Relaxed surfaces of Sc2IrBa3O9 (Immm)

Miller indices refer to the conventional cell with roughly a = 5.8 Å, b = 17.4 Å, c = 8.2 Å. A slab's termination, or an adsorbate's site, needn't be the most stable one. Unless it was free, the lattice is the bulk crystal's, which may come from another functional.

A (001) slab (36 Ba, 12 Ir, 108 O and 24 Sc atoms), relaxed in r2SCAN:
180
Lattice="11.6176 0 0 5.7952 17.4353 0 0 0 28.2708" pbc="T T F"
O 0 0 7.982
O 5.809 0 7.983
O 2.902 2.714 8.079
Ba 5.812 2.7 8.147
O 8.711 2.714 8.079
Ba 11.621 2.7 8.147
Ba 5.792 14.735 8.147
O 8.702 14.722 8.079
Ba 11.601 14.735 8.147
O 14.511 14.722 8.079
Ba 2.904 0 8.185
Ba 8.713 0 8.185
O 1.461 4.202 9.915
O 4.35 4.203 9.91
O 7.27 4.202 9.915
O 10.159 4.203 9.909
O 7.254 13.233 9.909
O 10.143 13.233 9.915
O 13.063 13.233 9.91
O 15.952 13.233 9.915
O 1.519 1.505 10.042
O 4.292 1.508 10.043
O 7.328 1.505 10.042
O 10.101 1.508 10.043
Ir 2.906 2.942 9.967
Ir 8.715 2.942 9.967
Ir 8.698 14.494 9.967
Ir 14.507 14.494 9.967
O 7.312 15.927 10.043
O 10.085 15.93 10.042
O 13.12 15.927 10.043
O 15.894 15.93 10.042
Sc 0 0 10.089
Sc 5.809 0 10.089
Sc 5.801 5.954 10.139
Sc 11.61 5.954 10.139
O 4.346 7.211 10.132
O 7.258 7.211 10.13
O 10.155 7.211 10.132
O 13.067 7.211 10.13
Sc 2.898 8.718 10.129
Sc 8.706 8.718 10.129
O 4.346 10.224 10.13
O 7.258 10.225 10.132
O 10.155 10.224 10.13
O 13.067 10.225 10.132
Sc 5.803 11.481 10.139
Sc 11.611 11.481 10.139
O 2.905 3.006 11.933
O 8.714 3.006 11.933
O 8.699 14.429 11.933
O 14.507 14.429 11.933
Ba 2.896 5.86 11.973
Ba 8.704 5.86 11.973
Ba 5.802 8.718 11.969
Ba 11.611 8.718 11.969
Ba 8.708 11.575 11.973
Ba 14.517 11.575 11.973
O 0 0 12.068
O 5.809 0 12.068
Ba 5.811 2.848 12.137
Ba 11.619 2.848 12.137
O 2.898 8.718 12.135
O 8.706 8.718 12.135
Ba 5.793 14.587 12.137
Ba 11.602 14.587 12.137
Ba 2.904 0 12.18
Ba 8.713 0 12.18
O 5.802 5.744 12.188
O 11.611 5.744 12.188
O 5.802 11.691 12.188
O 11.611 11.691 12.188
Sc 0 0 14.135
Sc 5.809 0 14.135
O 1.472 1.526 14.135
O 4.336 1.526 14.135
O 7.28 1.526 14.135
O 10.145 1.526 14.135
Sc 2.905 2.9 14.135
Sc 8.714 2.9 14.135
O 4.428 4.457 14.135
O 7.174 4.457 14.135
O 10.237 4.457 14.135
O 12.983 4.457 14.135
Ir 5.8 5.809 14.135
Ir 11.609 5.809 14.135
O 4.432 7.172 14.135
O 7.17 7.174 14.135
O 10.241 7.172 14.135
O 12.978 7.174 14.135
Sc 2.898 8.718 14.135
Sc 8.706 8.718 14.135
O 4.434 10.261 14.135
O 7.172 10.264 14.135
O 10.243 10.261 14.135
O 12.981 10.264 14.135
Ir 5.804 11.627 14.135
Ir 11.612 11.627 14.135
O 4.43 12.978 14.135
O 7.176 12.978 14.135
O 10.239 12.978 14.135
O 12.985 12.978 14.135
Sc 8.699 14.535 14.135
Sc 14.508 14.535 14.135
O 7.268 15.909 14.135
O 10.132 15.91 14.135
O 13.076 15.909 14.135
O 15.941 15.91 14.135
Ba 2.904 0 16.091
Ba 8.713 0 16.091
Ba 5.811 2.848 16.134
Ba 11.619 2.848 16.134
O 5.802 5.744 16.083
O 11.611 5.744 16.083
O 2.898 8.718 16.136
O 8.706 8.718 16.136
O 5.802 11.691 16.083
O 11.611 11.691 16.083
Ba 5.793 14.587 16.134
Ba 11.602 14.587 16.134
O 0 0 16.203
O 5.809 0 16.203
O 2.905 3.006 16.338
O 8.714 3.006 16.338
Ba 2.896 5.86 16.298
Ba 8.704 5.86 16.298
Ba 5.802 8.718 16.302
Ba 11.611 8.718 16.302
Ba 8.708 11.575 16.298
Ba 14.517 11.575 16.298
O 8.699 14.429 16.338
O 14.507 14.429 16.338
Sc 5.801 5.954 18.132
Sc 11.61 5.954 18.132
O 4.346 7.211 18.139
O 7.258 7.211 18.141
O 10.155 7.211 18.139
O 13.067 7.211 18.141
Sc 2.898 8.718 18.141
Sc 8.706 8.718 18.141
O 4.346 10.224 18.141
O 7.258 10.225 18.139
O 10.155 10.224 18.141
O 13.067 10.225 18.139
Sc 5.803 11.481 18.132
Sc 11.611 11.481 18.132
Sc 0 0 18.182
Sc 5.809 0 18.182
O 1.519 1.505 18.229
O 4.292 1.508 18.228
O 7.328 1.505 18.229
O 10.101 1.508 18.228
O 7.312 15.927 18.228
O 10.085 15.93 18.229
O 13.12 15.927 18.228
O 15.894 15.93 18.229
Ir 2.906 2.942 18.304
Ir 8.715 2.942 18.304
Ir 8.698 14.494 18.304
Ir 14.507 14.494 18.304
O 1.461 4.202 18.356
O 4.35 4.203 18.361
O 7.27 4.202 18.356
O 10.159 4.203 18.361
O 7.254 13.233 18.361
O 10.143 13.233 18.356
O 13.063 13.233 18.361
O 15.952 13.233 18.356
Ba 2.904 0 20.086
Ba 8.713 0 20.086
Ba 5.812 2.7 20.124
Ba 11.621 2.7 20.124
Ba 5.792 14.735 20.124
Ba 11.601 14.735 20.124
O 2.902 2.714 20.192
O 8.711 2.714 20.192
O 8.702 14.722 20.192
O 14.511 14.722 20.192
O 0 0 20.288
O 5.809 0 20.288

A (010) slab (24 Ba, 8 Ir, 72 O and 16 Sc atoms), relaxed in r2SCAN:
120
Lattice="8.2142 0 0 0 11.6176 0 0 0 33.0251" pbc="T T F"
O 0 1.403 7.994
O 0 4.419 7.994
O 0 7.212 7.994
O 0 10.228 7.994
Ir 0 0.007 9.167
O 2.022 0.007 9.204
O 6.192 0.007 9.204
Ir 0 5.816 9.167
O 2.022 5.816 9.204
O 6.192 5.816 9.204
Sc 4.107 0.006 9.412
Ba 1.89 2.911 9.355
Ba 6.324 2.911 9.355
Sc 4.107 5.815 9.412
Ba 1.89 8.72 9.355
Ba 6.324 8.72 9.355
O 4.107 4.304 10.546
O 4.107 10.113 10.546
O 4.107 1.514 10.55
O 4.107 7.322 10.55
O 0 1.405 10.664
O 0 4.418 10.664
O 0 7.214 10.664
O 0 10.227 10.664
Ba 2.048 0.008 12.149
Ba 6.166 0.008 12.149
Ba 2.048 5.816 12.149
Ba 6.166 5.816 12.149
Sc 0 2.914 12.153
O 2.022 2.91 12.15
Sc 4.107 2.911 12.16
O 6.192 2.91 12.15
Sc 0 8.723 12.153
O 2.022 8.719 12.15
Sc 4.107 8.72 12.161
O 6.192 8.719 12.15
O 4.107 1.44 13.639
O 4.107 4.383 13.636
O 4.107 7.249 13.639
O 4.107 10.191 13.636
O 0 1.379 13.712
O 0 4.448 13.71
O 0 7.187 13.712
O 0 10.256 13.71
Sc 4.107 0.007 15.004
Ba 2.091 2.913 14.996
Ba 6.123 2.913 14.996
Sc 4.107 5.816 15.004
Ba 2.091 8.722 14.996
Ba 6.123 8.722 14.996
Ir 0 0.009 15.085
O 1.943 0.006 15.104
O 6.271 0.006 15.104
Ir 0 5.818 15.085
O 1.943 5.814 15.104
O 6.271 5.814 15.104
O 0 1.39 16.432
O 0 4.437 16.434
O 0 7.199 16.432
O 0 10.245 16.434
O 4.107 1.521 16.593
O 4.107 4.283 16.591
O 4.107 7.33 16.593
O 4.107 10.092 16.591
O 2.164 2.906 17.921
Ir 4.107 2.902 17.94
O 6.05 2.906 17.921
O 2.164 8.714 17.922
Ir 4.107 8.711 17.94
O 6.05 8.714 17.922
Sc 0 2.904 18.021
Ba 2.016 5.807 18.029
Ba 6.198 5.807 18.029
Sc 0 8.713 18.021
Ba 2.016 11.615 18.029
Ba 6.198 11.615 18.029
O 4.107 1.533 19.313
O 4.107 4.272 19.315
O 4.107 7.341 19.313
O 4.107 10.081 19.315
O 0 1.471 19.386
O 0 4.337 19.389
O 0 7.28 19.386
O 0 10.146 19.389
Sc 0 0 20.865
O 2.085 0.001 20.875
O 6.129 0.001 20.875
Ba 2.059 2.904 20.877
Ba 6.155 2.904 20.877
Sc 0 5.809 20.865
O 2.085 5.81 20.875
Sc 4.107 5.806 20.872
O 6.129 5.81 20.875
Ba 2.059 8.712 20.877
Ba 6.155 8.712 20.877
Sc 4.107 11.615 20.872
O 4.107 1.506 22.361
O 4.107 4.302 22.361
O 4.107 7.315 22.361
O 4.107 10.111 22.361
O 0 1.398 22.475
O 0 4.416 22.479
O 0 7.206 22.475
O 0 10.224 22.479
Sc 0 2.905 23.613
Sc 0 8.714 23.613
Ba 2.217 0 23.67
Ba 5.997 0 23.67
Ba 2.217 5.809 23.67
Ba 5.997 5.809 23.67
O 2.085 2.904 23.821
O 6.129 2.904 23.821
O 2.085 8.713 23.821
O 6.129 8.713 23.821
Ir 4.107 2.904 23.858
Ir 4.107 8.713 23.858
O 4.107 1.508 25.031
O 4.107 4.301 25.031
O 4.107 7.317 25.031
O 4.107 10.11 25.031

A (150) slab (24 Ba, 8 Ir, 72 O and 16 Sc atoms), relaxed in r2SCAN:
120
Lattice="8.2142 0 0 -4.1071 16.9319 0 0 0 27.763" pbc="T T F"
O -0.02 6.187 7.931
Ba 2.096 14.624 8.158
O 1.941 7.928 8.329
O 6.269 7.969 8.319
Sc 4.098 8.229 8.448
Ir -0.002 7.923 8.508
O 3.878 16.725 8.52
O 0.122 16.511 8.615
O 0.019 9.819 8.92
Ba 2.087 1.413 8.996
O 4.066 9.985 9.048
Ba 6.135 1.527 9.057
O 1.977 12.213 9.08
O 4.031 3.351 9.358
O 0.032 3.308 9.539
Sc -0.013 11.848 9.471
O -2.012 11.984 9.498
Sc 4.124 11.992 9.5
O 3.994 14.033 9.838
Ba 2.082 5.41 9.894
Ba 6.14 5.446 9.922
O 0.044 14.086 9.943
O 4.116 7.292 10.115
O -0.018 7.503 10.311
Sc 4.168 15.963 10.285
Ir -0.004 15.949 10.426
O -1.943 16.044 10.456
O 1.952 15.973 10.539
Ba -2.088 9.483 10.85
O 4.108 0.885 10.948
Ba 2.095 9.45 10.881
O 0.004 1.071 11.085
O 1.939 2.928 11.424
Ir 0.009 2.962 11.404
Sc 4.092 3.015 11.372
O 6.277 2.963 11.388
O 3.997 11.597 11.437
O 0.105 11.408 11.453
O 0.014 4.87 11.786
O 4.099 4.946 11.84
Ba -2.066 13.48 11.774
Ba 2.075 13.485 11.868
O 2.013 6.988 12.247
Sc 4.107 6.952 12.347
O 6.205 6.954 12.265
O -0.054 15.435 12.334
Sc 0.004 6.921 12.439
O 4.169 15.388 12.533
O 4.114 9.035 12.793
O 0 9.068 12.91
Ba 2.118 0.529 12.99
Ba 6.1 0.531 12.972
O -0.017 2.58 13.345
Sc 4.113 10.949 13.34
O -1.938 10.995 13.297
O 4.116 2.451 13.402
Ir 0.001 10.958 13.379
O 1.943 10.96 13.437
O -0.002 12.838 13.789
Ba 2.164 4.484 13.888
Ba 6.05 4.481 13.876
O 4.109 13.059 13.974
O 2.164 14.937 14.325
O 0.017 6.386 14.418
O 4.099 6.514 14.361
Sc -0.006 14.949 14.423
Ir 4.106 14.939 14.384
O -2.169 14.903 14.466
Ba 2.114 8.435 14.791
Ba 6.096 8.436 14.773
O 4.108 16.829 14.853
O -0.006 16.862 14.971
O -0.061 10.509 15.229
Sc -0.004 2.045 15.324
Sc 4.108 2.014 15.417
O 4.161 10.462 15.429
O 2.009 2.011 15.497
O 6.201 1.978 15.515
O 4.116 4.02 15.923
Ba 2.032 12.413 15.895
O -0.013 4.096 15.978
Ba -2.041 12.417 15.989
O 6.276 6.037 16.339
O 0.111 14.3 16.326
O 4.002 14.489 16.31
Ir -0.009 6.004 16.359
O 1.938 6.003 16.375
Sc 4.122 5.95 16.392
O -0.004 7.895 16.678
O 4.106 8.081 16.815
Ba -2.019 16.415 16.913
Ba 2.012 16.447 16.882
O 2.155 9.924 17.224
O -2.164 9.854 17.307
Ir 4.111 9.949 17.337
O 0.021 1.46 17.451
Sc -0.061 9.934 17.478
O 4.098 1.675 17.648
Ba 2.073 3.519 17.842
O 4.063 11.812 17.819
Ba 6.132 3.555 17.872
O 0.112 11.865 17.925
O -0.032 5.658 18.225
O -2.095 13.913 18.264
Sc -0.017 13.905 18.262
Sc 4.12 14.048 18.291
O 4.185 5.615 18.405
Ba 2.079 7.439 18.706
O 2.13 13.684 18.683
O 0.041 15.913 18.714
Ba 6.126 7.553 18.768
O 4.088 16.077 18.847
O 3.985 9.387 19.148
O 0.229 9.173 19.243
Sc 4.115 0.736 19.315
Ir 0.002 1.042 19.255
O 1.945 0.997 19.445
O 6.273 1.038 19.434
Ba 2.011 11.274 19.605
O 0.019 2.781 19.824

A (110) slab (12 Ba, 4 Ir, 36 O and 8 Sc atoms), relaxed in r2SCAN with the first 26 atoms held:
60
Lattice="8.2142 0 0 -4.1071 9.1866 0 0 0 26.7205" pbc="T T F"
O 4.107 4.541 11.543
O 0 4.552 11.474
O 2.165 0.041 11.585
Ir 4.107 0.01 11.571
O 6.049 0.041 11.585
Sc 4.107 9.168 11.564
O 0 7.457 12.437
Ba 2.096 2.826 12.518
Ba 6.118 2.826 12.518
O 4.107 7.424 12.501
O 4.107 0.853 13.308
O -2.012 5.522 13.412
Sc 0 5.522 13.412
O 2.012 5.522 13.412
Sc 4.107 5.522 13.412
O 0 1.005 13.516
O 4.107 3.62 14.324
Ba -2.096 8.219 14.307
Ba 2.096 8.219 14.307
O 0 3.587 14.388
O 1.942 1.816 15.24
O 6.272 1.816 15.24
Ir 0 1.848 15.253
Sc 4.107 1.876 15.261
O 4.107 6.503 15.281
O 0 6.492 15.35
O -2.005 7.653 7.713
O 2.005 7.653 7.713
Sc 4.107 7.233 8.021
O 0 2.637 8.15
Sc 0 7.181 8.089
Ba 1.987 0.889 8.945
Ba 6.227 0.889 8.945
O 0 5.414 8.918
O 4.107 5.551 8.886
O 4.107 8.425 9.617
Ir 0 3.629 9.714
O 0 8.318 9.74
O 1.962 3.605 9.754
O 6.252 3.605 9.754
Sc 4.107 3.78 9.823
O 4.107 1.747 10.512
O 0 1.916 10.678
Ba -2.058 6.368 10.74
Ba 2.058 6.368 10.74
O 0 9.085 16.028
O 0 0.14 16.203
Ba 2.138 4.647 16.369
Ba 6.077 4.647 16.369
O 0 2.658 16.978
O -1.972 7.537 17.039
O 1.972 7.537 17.039
Sc 4.107 7.215 17.06
Ir 0 7.431 17.09
O 4.107 2.426 17.155
Ba 2.154 0.949 17.807
Ba 6.06 0.949 17.807
O 4.107 5.516 17.829
O 0 5.812 17.894
O 0 8.503 18.602

A (130) slab (24 Ba, 8 Ir, 72 O and 16 Sc atoms), relaxed in r2SCAN with the first 60 atoms held:
120
Lattice="8.2142 0 0 4.1071 12.3303 0 0 0 30.3355" pbc="T T F"
Sc 0 0 12.047
O 2.095 0 12.047
Sc 4.107 0 12.047
O 6.119 0 12.047
O 8.214 2.11 12.007
O 4.107 2.167 12.048
O 2.165 4.134 12.022
Ir 4.107 4.107 12.044
O 6.049 4.134 12.022
O 8.214 6.292 12.025
Sc 4.107 8.242 12.028
O 8.214 10.163 12.046
Sc 8.214 4.088 12.066
O 4.107 6.038 12.068
O 6.272 8.196 12.072
Ir 8.214 8.223 12.05
O 10.157 8.196 12.072
O 4.107 10.22 12.087
O 4.107 4.103 13.987
O 8.214 4.145 14.045
O 8.214 8.249 13.979
Ba 1.979 2.054 14.1
Ba 6.235 2.054 14.1
Ba 6.203 6.115 14.143
Ba 10.225 6.115 14.143
Ba 6.118 10.323 14.057
Ba 10.31 10.323 14.057
O 4.107 0.005 14.214
O 4.107 8.19 14.222
O 4.107 12.293 14.156
Sc 8.214 0.02 16.135
O 8.214 6.218 16.114
O 6.049 8.242 16.129
O 10.379 8.242 16.129
O 8.214 10.4 16.132
Ir 4.107 0 16.157
O 4.107 1.941 16.153
O 8.214 1.998 16.194
O 2.095 4.108 16.154
Sc 4.107 4.108 16.154
O 6.119 4.108 16.154
Sc 8.214 4.108 16.154
O 4.107 6.275 16.154
Ir 4.107 8.215 16.151
Sc 8.214 8.196 16.173
O 4.107 10.146 16.175
O 6.272 12.304 16.179
O 10.157 12.304 16.179
O 4.107 0.026 18.086
O 4.107 8.211 18.093
Ba 2.011 2.101 18.164
Ba 6.203 2.101 18.164
Ba 6.235 6.162 18.207
Ba 10.193 6.162 18.207
O 8.214 8.253 18.152
O 4.107 4.113 18.321
O 8.214 4.071 18.262
Ba 6.203 10.223 18.25
Ba 10.225 10.223 18.25
O 4.107 12.298 18.329
O 2.206 0.042 7.938
O 6.008 0.042 7.938
O 8.214 2.228 7.909
O 4.107 1.924 7.966
O 1.915 4.084 8.006
O 6.299 4.084 8.006
Sc 4.107 4.169 8.04
O 8.214 6.01 7.99
O 4.107 6.069 8.006
Sc 4.107 8.223 7.985
O 6.21 8.212 8.044
O 10.219 8.212 8.044
Sc 8.214 8.257 8.013
O 4.107 10.31 7.963
O 8.214 10.456 7.987
Sc 4.107 12.24 7.955
Ir 4.107 0.025 8.081
Ir 8.214 4.109 8.091
O 4.107 0.034 9.934
O 8.214 0.061 9.885
O 8.214 4.135 9.944
Ba 2.094 6.247 9.883
Ba 6.12 6.247 9.883
Ba 6.074 10.246 9.918
Ba 10.354 10.246 9.918
Ba 2.003 2.003 9.99
Ba 6.212 2.003 9.99
O 4.107 8.176 10.024
O 4.107 4.06 10.073
O 8.214 8.238 10.096
O 4.107 2.165 20.245
O 1.95 0.016 20.274
O 6.264 0.016 20.274
O 8.214 1.919 20.267
O 2.165 4.082 20.301
Ir 4.107 4.105 20.285
O 6.05 4.082 20.301
Sc 8.214 4.13 20.315
O 4.107 6.038 20.293
O 6.14 8.227 20.273
Sc 8.214 8.223 20.281
O 10.288 8.227 20.273
O 8.214 10.336 20.288
O 4.107 10.376 20.286
Ir 4.107 12.316 20.279
Sc 4.107 0.001 20.367
O 8.214 6.133 20.358
Sc 4.107 8.201 20.368
O 8.214 0.004 22.204
Ba 2.028 2.072 22.196
Ba 6.186 2.072 22.196
O 4.107 4.07 22.208
Ba 6.236 6.264 22.194
Ba 10.192 6.264 22.194
Ba 6.234 10.166 22.194
Ba 10.194 10.166 22.194
O 4.107 0.113 22.335
O 8.214 3.925 22.366
O 4.107 8.199 22.366
O 8.214 8.256 22.41

A (110) slab (24 Ba, 8 Ir, 72 O and 16 Sc atoms), relaxed in r2SCAN:
120
Lattice="8.2142 0 0 0 18.3732 0 0 0 26.8246" pbc="T T F"
O 2.111 16.781 7.734
O 6.103 16.781 7.734
Sc 4.107 16.328 8.118
Sc 0 16.388 8.064
O 0 2.493 8.167
O 4.107 11.837 8.252
Ba 1.967 0.859 8.937
Ba 6.248 0.859 8.937
O 0 5.218 8.882
O 4.107 5.51 9.037
Ba 2.178 10.166 8.976
Ba 6.037 10.166 8.976
O 4.107 14.577 8.968
O 0 14.728 8.979
O 4.107 8.699 9.607
O 0 17.603 9.622
Ir 0 3.577 9.673
O 1.972 3.506 9.758
O 6.242 3.506 9.758
Sc 4.107 3.788 9.77
O 0 8.42 9.765
Ir 4.107 12.845 9.825
O 4.107 17.421 9.805
O 2.143 12.789 9.856
O 6.072 12.789 9.856
Sc 0 12.979 9.935
Ba 2.113 6.394 10.347
Ba 6.101 6.394 10.347
O 4.107 1.619 10.493
O 0 10.95 10.504
O 0 1.87 10.75
O 4.107 11.201 10.845
Ba 2.036 15.56 10.81
Ba 6.178 15.56 10.81
O 0 4.528 11.44
Ir 0 9.228 11.484
Sc 4.107 9.163 11.538
O 1.946 9.278 11.511
O 6.268 9.278 11.511
O 2.153 0.003 11.554
Ir 4.107 0 11.561
O 6.061 0.003 11.554
O 4.107 4.384 11.604
O 4.107 13.791 11.555
Sc 0 18.339 11.615
O 0 13.683 11.683
O 4.107 7.352 12.291
O 0 7.515 12.368
O 0 16.54 12.411
Ba 2.056 2.829 12.464
Ba 6.159 2.829 12.464
O 4.107 16.673 12.485
Ba 2.053 12.022 12.629
Ba 6.162 12.022 12.629
O 4.107 0.954 13.232
Sc 0 5.536 13.246
O 0 10.144 13.217
Sc 4.107 5.521 13.287
O 2.012 5.529 13.36
O 6.202 5.529 13.36
Sc 0 14.71 13.538
O 2.095 14.702 13.465
O 6.119 14.702 13.465
O 0 0.904 13.592
O 4.107 10.088 13.608
Sc 4.107 14.695 13.578
Ba 2.054 8.209 14.196
Ba 6.16 8.209 14.196
O 0 3.559 14.34
O 4.107 3.691 14.414
Ba 2.052 17.402 14.361
Ba 6.163 17.402 14.361
O 4.107 12.717 14.457
O 0 12.879 14.534
O 4.107 6.548 15.142
Sc 4.107 1.892 15.21
O 0 15.847 15.22
Ir 0 1.858 15.263
O 1.954 1.855 15.27
O 6.26 1.855 15.27
O 0 6.44 15.269
O 2.161 10.953 15.314
Ir 4.107 11.003 15.341
O 6.053 10.953 15.314
Sc 0 11.069 15.286
O 4.107 15.703 15.384
Ba 2.071 4.671 16.014
Ba 6.143 4.671 16.014
O 0 9.03 15.98
O 4.107 18.362 16.075
O 0 0.239 16.331
O 4.107 9.281 16.32
Ba 1.994 13.837 16.478
Ba 6.22 13.837 16.478
Sc 4.107 7.252 16.89
O 0 2.811 17.019
Ir 0 7.386 17
O 1.964 7.442 16.969
O 6.25 7.442 16.969
O 4.107 11.811 17.06
Sc 0 16.443 17.055
O 2.135 16.725 17.067
O 6.08 16.725 17.067
O 4.107 2.628 17.202
O 0 11.532 17.217
Ir 4.107 16.654 17.152
O 4.107 5.503 17.845
Ba 1.93 10.065 17.849
Ba 6.285 10.065 17.849
O 0 14.721 17.787
Ba 2.141 0.999 17.887
Ba 6.074 0.999 17.887
O 0 5.654 17.857
O 4.107 15.013 17.943
O 0 8.395 18.573
Sc 0 3.903 18.707
O 4.107 17.738 18.658
Sc 4.107 3.843 18.76
O 1.996 3.45 19.091
O 6.218 3.45 19.091
